Relaxed structures from a DFT study of EtSH adsorbed on fluorinated monoclinic HfO2(-111), with 18.3 F per nm²

They can include metastable forms and reference structures, such as a clean host or a free molecule. Learned potentials proposed many of the starting structures, and made any amorphous part.

A slab (C2F48H6Hf36O48S), relaxed in r2SCAN+rVV10 with the first 48 atoms held:
141
Lattice="11.8704 0 0 -4.9449 11.0328 0 0 0 32" pbc="T T F"
F 9.338 1.95 5.002
F 3.736 5.632 5
F -1.868 9.308 5
F 0.893 5.012 5.549
F 6.496 1.331 5.55
F 7.156 8.689 5.55
F 2.478 2.905 5.79
F 8.741 6.584 5.793
F 3.136 10.257 5.793
F -0.059 2.375 5.91
F 6.208 6.051 5.912
F 0.603 9.726 5.913
F 7.902 3.656 6.112
F 2.297 7.333 6.113
F -3.308 11.009 6.113
F 10.588 0.273 6.436
F 4.982 3.952 6.436
F -0.624 7.63 6.437
O 4.238 0.622 6.831
Hf 9.644 2.478 6.787
O -1.368 4.301 6.831
Hf 4.039 6.155 6.787
O 4.898 7.978 6.832
Hf -1.566 9.832 6.787
Hf 6.326 0.195 7.047
Hf 0.721 3.875 7.045
Hf 6.986 7.552 7.046
Hf 3.796 2.488 7.232
Hf -1.809 6.166 7.234
Hf 4.457 9.844 7.234
F 8.348 0.873 7.5
F 2.743 4.551 7.499
F -2.862 8.229 7.502
Hf 0.484 0.349 7.714
Hf 6.749 4.027 7.713
Hf 1.143 7.705 7.713
F 1.806 2.053 7.871
O 5.873 2.157 7.941
F 8.072 5.729 7.873
O 0.267 5.835 7.941
F 2.467 9.407 7.875
O 6.533 9.512 7.942
O -0.677 2.062 8.205
O 5.588 5.74 8.205
O -0.017 9.419 8.206
O 8.494 3.226 8.455
O 2.889 6.904 8.455
O -2.716 10.583 8.455
O 3.812 2.91 9.185
O -1.793 6.588 9.173
O 4.474 10.274 9.166
O 6.598 0.208 9.489
O 1.008 3.886 9.506
O 7.263 7.557 9.479
O 0.212 0.255 9.817
O 6.474 3.929 9.821
O 0.876 7.602 9.816
Hf 5.495 1.981 10.123
Hf -0.115 5.658 10.11
Hf 6.169 9.325 10.085
O 4.864 7.778 10.248
O 4.212 0.418 10.288
Hf -0.283 2.323 10.305
O -1.4 4.1 10.261
Hf 5.976 5.994 10.293
Hf 0.367 9.667 10.288
O 9.643 1.685 10.548
Hf 8.533 3.469 10.512
O 4.024 5.363 10.54
Hf 2.932 7.153 10.492
O -1.582 9.041 10.51
Hf -2.685 10.82 10.51
Hf 8.352 0.128 10.707
Hf 2.765 3.787 10.745
Hf -2.848 7.485 10.726
O 1.769 1.845 10.998
O 8.031 5.529 10.977
O 2.419 9.204 10.983
O 7.256 1.904 11.34
O -3.974 9.254 11.332
O 1.642 5.581 11.365
O 5.088 10.2 11.628
O 4.428 2.848 11.7
O -1.155 6.56 11.654
O -0.221 2.643 12.35
O 6.012 6.291 12.332
O 0.379 9.856 12.348
O 8.886 3.717 12.616
O 3.272 7.388 12.597
O -2.34 11.02 12.59
O 3.033 10.958 12.839
F 0.133 0.086 12.916
O 2.385 3.605 12.913
F 6.42 3.766 12.932
O -3.247 7.312 12.859
Hf 1.486 1.748 13.085
Hf 7.744 5.454 13.056
F 0.811 7.376 13.142
Hf 2.134 9.114 13.081
F 5.562 1.171 13.305
F 6.152 8.596 13.325
F -0.126 5.009 13.424
Hf 2.014 5.599 13.587
Hf 5.087 10.643 13.566
Hf 7.587 1.907 13.713
Hf 4.495 3.289 13.703
Hf -1.226 6.988 13.662
Hf -3.687 9.308 13.722
O 4.058 5.187 13.845
O 9.679 1.5 13.862
Hf 4.863 7.022 14.041
O -1.637 8.888 13.964
Hf -0.744 10.672 14.018
Hf -1.388 3.347 14.061
F 3.313 1.698 14.24
F -2.427 5.478 14.379
F 3.915 9.147 14.368
F 0.368 2.177 14.697
F 6.592 5.807 14.676
F 1.02 9.559 14.694
F 8.418 3.32 14.947
F 2.737 7.035 14.891
F -2.966 10.817 14.889
F 6.002 2.761 14.965
F 6.395 10.259 15.018
F 7.545 0.718 15.213
F 1.601 4.699 15.205
F 8.003 8.159 15.226
F -0.286 6.807 15.32
F 4.487 0.173 15.822
F -1.087 3.819 15.862
F 5.14 7.422 15.868
S 3.637 3.434 16.515
H 6.541 4.393 16.737
H 3.497 4.744 16.776
H 5.47 2.163 17.259
C 5.047 3.097 17.628
C 6.07 4.211 17.7
H 5.62 5.144 18.043
H 6.854 3.936 18.409
H 4.599 2.898 18.602

A slab (C2F48H6Hf36O48S), relaxed in r2SCAN+rVV10 with the first 48 atoms held:
141
Lattice="11.8704 0 0 -4.9449 11.0328 0 0 0 32" pbc="T T F"
F 9.338 1.95 5.002
F 3.736 5.632 5
F -1.868 9.308 5
F 0.893 5.012 5.549
F 6.496 1.331 5.55
F 7.156 8.689 5.55
F 2.478 2.905 5.79
F 8.741 6.584 5.793
F 3.136 10.257 5.793
F -0.059 2.375 5.91
F 6.208 6.051 5.912
F 0.603 9.726 5.913
F 7.902 3.656 6.112
F 2.297 7.333 6.113
F -3.308 11.009 6.113
F 10.588 0.273 6.436
F 4.982 3.952 6.436
F -0.624 7.63 6.437
O 4.238 0.622 6.831
Hf 9.644 2.478 6.787
O -1.368 4.301 6.831
Hf 4.039 6.155 6.787
O 4.898 7.978 6.832
Hf -1.566 9.832 6.787
Hf 6.326 0.195 7.047
Hf 0.721 3.875 7.045
Hf 6.986 7.552 7.046
Hf 3.796 2.488 7.232
Hf -1.809 6.166 7.234
Hf 4.457 9.844 7.234
F 8.348 0.873 7.5
F 2.743 4.551 7.499
F -2.862 8.229 7.502
Hf 0.484 0.349 7.714
Hf 6.749 4.027 7.713
Hf 1.143 7.705 7.713
F 1.806 2.053 7.871
O 5.873 2.157 7.941
F 8.072 5.729 7.873
O 0.267 5.835 7.941
F 2.467 9.407 7.875
O 6.533 9.512 7.942
O -0.677 2.062 8.205
O 5.588 5.74 8.205
O -0.017 9.419 8.206
O 8.494 3.226 8.455
O 2.889 6.904 8.455
O -2.716 10.583 8.455
O 3.812 2.913 9.184
O -1.792 6.588 9.174
O 4.474 10.274 9.166
O 6.597 0.208 9.486
O 1.008 3.888 9.507
O 7.265 7.556 9.48
O 0.212 0.254 9.817
O 6.474 3.929 9.82
O 0.877 7.603 9.816
Hf 5.494 1.981 10.121
Hf -0.114 5.659 10.111
Hf 6.169 9.325 10.085
O 4.864 7.778 10.246
O 4.21 0.417 10.281
Hf -0.285 2.325 10.301
O -1.402 4.102 10.262
Hf 5.978 5.995 10.295
Hf 0.367 9.668 10.287
O 9.643 1.687 10.548
Hf 8.53 3.47 10.513
O 4.027 5.363 10.544
Hf 2.933 7.155 10.494
O -1.581 9.04 10.512
Hf -2.684 10.817 10.507
Hf 8.352 0.131 10.705
Hf 2.767 3.789 10.744
Hf -2.846 7.482 10.729
O 1.768 1.845 10.989
O 8.033 5.527 10.98
O 2.419 9.207 10.982
O 7.254 1.904 11.336
O -3.972 9.252 11.333
O 1.644 5.584 11.366
O 5.086 10.2 11.626
O 4.419 2.833 11.698
O -1.149 6.56 11.658
O -0.221 2.65 12.346
O 6.018 6.303 12.333
O 0.383 9.873 12.346
O 8.879 3.711 12.623
O 3.271 7.392 12.599
O -2.34 11.02 12.589
O 3.034 10.969 12.837
F 0.137 0.087 12.909
O 2.385 3.606 12.912
F 6.415 3.77 12.905
O -3.244 7.309 12.861
Hf 1.489 1.75 13.068
Hf 7.739 5.455 13.061
Hf 2.137 9.124 13.078
F 0.819 7.381 13.164
F 5.564 1.192 13.339
F 6.15 8.602 13.322
F -0.114 5.013 13.434
Hf 2.033 5.601 13.588
Hf 5.09 10.642 13.563
Hf 7.602 1.921 13.715
Hf 4.498 3.277 13.703
Hf -1.223 6.985 13.668
Hf -3.687 9.305 13.717
O 4.072 5.179 13.83
O 9.693 1.5 13.856
O -1.632 8.888 13.951
Hf -0.745 10.671 14.018
Hf -1.379 3.35 14.061
Hf 4.869 7.021 14.052
F 3.301 1.692 14.241
F -2.423 5.469 14.378
F 3.906 9.16 14.366
F 0.378 2.167 14.691
F 6.584 5.792 14.682
F 1.022 9.571 14.693
F 2.78 7.023 14.902
F -2.959 10.803 14.896
F 6.04 2.826 14.967
F 8.461 3.308 14.964
F 6.406 10.265 15.013
F 7.55 0.731 15.212
F 1.622 4.714 15.215
F 8.017 8.156 15.221
F -0.302 6.812 15.336
F 4.463 0.157 15.834
F 5.206 7.509 15.842
F -1.039 3.82 15.861
S 3.811 3.553 16.514
H 2.367 1.63 16.571
H 4.757 2.679 16.899
H 1.516 3.158 16.88
C 2.395 2.566 17.126
C 2.518 2.318 18.616
H 3.403 1.725 18.848
H 1.643 1.762 18.956
H 2.567 3.254 19.173

A slab (C2F48H6Hf36O48S), relaxed in r2SCAN+rVV10 with the first 48 atoms held:
141
Lattice="11.8704 0 0 -4.9449 11.0328 0 0 0 32" pbc="T T F"
F 9.338 1.95 5.002
F 3.736 5.632 5
F -1.868 9.308 5
F 0.893 5.012 5.549
F 6.496 1.331 5.55
F 7.156 8.689 5.55
F 2.478 2.905 5.79
F 8.741 6.584 5.793
F 3.136 10.257 5.793
F -0.059 2.375 5.91
F 6.208 6.051 5.912
F 0.603 9.726 5.913
F 7.902 3.656 6.112
F 2.297 7.333 6.113
F -3.308 11.009 6.113
F 10.588 0.273 6.436
F 4.982 3.952 6.436
F -0.624 7.63 6.437
O 4.238 0.622 6.831
Hf 9.644 2.478 6.787
O -1.368 4.301 6.831
Hf 4.039 6.155 6.787
O 4.898 7.978 6.832
Hf -1.566 9.832 6.787
Hf 6.326 0.195 7.047
Hf 0.721 3.875 7.045
Hf 6.986 7.552 7.046
Hf 3.796 2.488 7.232
Hf -1.809 6.166 7.234
Hf 4.457 9.844 7.234
F 8.348 0.873 7.5
F 2.743 4.551 7.499
F -2.862 8.229 7.502
Hf 0.484 0.349 7.714
Hf 6.749 4.027 7.713
Hf 1.143 7.705 7.713
F 1.806 2.053 7.871
O 5.873 2.157 7.941
F 8.072 5.729 7.873
O 0.267 5.835 7.941
F 2.467 9.407 7.875
O 6.533 9.512 7.942
O -0.677 2.062 8.205
O 5.588 5.74 8.205
O -0.017 9.419 8.206
O 8.494 3.226 8.455
O 2.889 6.904 8.455
O -2.716 10.583 8.455
O 3.811 2.913 9.17
O -1.794 6.592 9.172
O 4.472 10.268 9.173
O 6.603 0.202 9.481
O 0.995 3.879 9.477
O 7.261 7.556 9.48
O 0.211 0.251 9.816
O 6.477 3.928 9.815
O 0.871 7.607 9.815
Hf 5.502 1.972 10.088
Hf -0.102 5.65 10.088
Hf 6.165 9.327 10.091
O 4.211 0.419 10.267
Hf -0.292 2.311 10.298
O -1.395 4.097 10.267
Hf 5.973 5.988 10.296
O 4.872 7.774 10.272
Hf 0.368 9.667 10.298
O 9.631 1.684 10.537
Hf 8.531 3.47 10.512
O 4.026 5.361 10.533
Hf 2.924 7.146 10.512
O -1.577 9.039 10.537
Hf -2.68 10.826 10.515
Hf 8.344 0.129 10.718
Hf 2.737 3.809 10.715
Hf -2.867 7.487 10.718
O 1.76 1.853 10.987
O 8.026 5.529 10.989
O 2.422 9.205 10.989
O 7.244 1.902 11.336
O 1.638 5.58 11.329
O -3.964 9.258 11.331
O 4.43 2.865 11.636
O -1.173 6.54 11.639
O 5.091 10.217 11.643
O -0.262 2.558 12.352
O 6 6.223 12.352
O 0.401 9.91 12.353
O 2.655 0.054 12.605
O 8.916 3.723 12.605
O 3.309 7.396 12.606
F 0.173 0.057 12.927
O 2.366 3.624 12.857
F 6.435 3.728 12.935
O -3.238 7.296 12.858
F 0.831 7.406 12.94
O 3.029 10.973 12.861
Hf 1.491 1.759 13.086
Hf 7.758 5.433 13.087
Hf 2.153 9.112 13.085
F 5.491 1.223 13.311
F -0.107 4.894 13.318
F 6.163 8.559 13.302
Hf 4.442 3.285 13.574
Hf -1.16 6.961 13.575
Hf 5.114 10.64 13.58
Hf 7.522 1.906 13.743
Hf 1.916 5.579 13.767
Hf -3.689 9.251 13.774
O 9.609 1.475 13.962
Hf -1.409 3.3 14.037
O 4.004 5.154 13.97
Hf 4.857 6.976 14.025
O -1.596 8.83 13.964
Hf -0.749 10.658 14.036
F 3.248 1.83 14.381
F -2.351 5.501 14.377
F 3.924 9.167 14.364
F 0.334 2.119 14.691
F 6.604 5.801 14.691
F 1.002 9.475 14.692
F 8.313 3.386 14.903
F 2.716 7.065 14.913
F -2.877 10.738 14.909
F 5.765 2.881 15.014
F 0.173 6.543 15.014
F 6.482 10.191 14.985
F 7.322 0.775 15.241
F 1.752 4.431 15.257
F 8.034 8.092 15.26
F 4.525 0.153 15.817
F -1.098 3.822 15.822
F 5.189 7.515 15.811
H 4.507 10.853 16.35
H 2.253 10.063 17.086
H 3.411 8.719 17.165
C 4.295 10.675 17.413
H 5.975 9.014 17.611
C 3.152 9.693 17.584
H 8.989 0.618 17.833
S 5.835 10.193 18.242
H 2.93 9.553 18.642
